Relaxed crystal structures

SrSbSe2F (P4/nmm), relaxed in vdW-DF-cx:
{"group": "P4/nmm", "origin": 2, "cell": {"a": 4.084, "c": 14.243}, "sites": [["Sr", "2c", 0.25, 0.25, 0.1001], ["Sb", "2c", 0.25, 0.25, 0.6295], ["Se", "2c", 0.25, 0.25, 0.3923], ["Se", "2c", 0.25, 0.25, 0.8083], ["F", "2a", 0.75, 0.25, 0]]}

SrSbF (P21/m), relaxed in vdW-DF-cx:
{"group": "P2_1/m", "cell": {"a": 4.351, "b": 4.392, "c": 7.843, "beta": 91.23}, "sites": [["Sr", "2e", 0.2557, 0.25, 0.1647], ["Sb", "2e", 0.7669, 0.25, 0.501], ["F", "2e", 0.749, 0.25, -0.0002]]}

SbF (R-3m), relaxed in vdW-DF-cx:
{"group": "R-3m", "cell": {"a": 5.029, "c": 10.493}, "sites": [["Sb", "6c", 0, 0, 0.1534], ["F", "6c", 0, 0, 0.3478]]}

SbF2 (P-3), relaxed in vdW-DF-cx:
{"group": "P-3", "cell": {"a": 5.17, "c": 11.77}, "sites": [["Sb", "2d", "1/3", "2/3", -0.0126], ["F", "2d", "1/3", "2/3", 0.1549], ["Sb", "2c", 0, 0, 0.2977], ["F", "6g", 0.3226, 0.0102, 0.3784]]}

SbSe (P-3m1), relaxed in vdW-DF-cx:
{"group": "P-3m1", "cell": {"a": 4.085, "c": 22.568}, "sites": [["Se", "2d", "1/3", "2/3", 0.0556], ["Sb", "2c", 0, 0, 0.1236], ["Se", "2d", "2/3", "1/3", 0.2056], ["Sb", "2d", "1/3", "2/3", 0.2865], ["Se", "2c", 0, 0, 0.3557], ["Sb", "2d", "2/3", "1/3", 0.4637]]}

SrSb4Se4 (P-3m1), relaxed in vdW-DF-cx:
{"group": "P-3m1", "cell": {"a": 4.189, "c": 16.778}, "sites": [["Sr", "1a", 0, 0, 0], ["Se", "2d", "1/3", "2/3", 0.1113], ["Sb", "2d", "2/3", "1/3", 0.221], ["Se", "2c", 0, 0, 0.3094], ["Sb", "2d", "1/3", "2/3", 0.4528]]}

SrSb2 (P21/m), relaxed in vdW-DF-cx:
{"group": "P2_1/m", "cell": {"a": 4.829, "b": 4.335, "c": 8.956, "beta": 103.18}, "sites": [["Sr", "2e", 0.4133, 0.25, 0.2925], ["Sb", "2e", 0.0484, 0.25, 0.6161], ["Sb", "2e", 0.8029, 0.25, 0.0181]]}
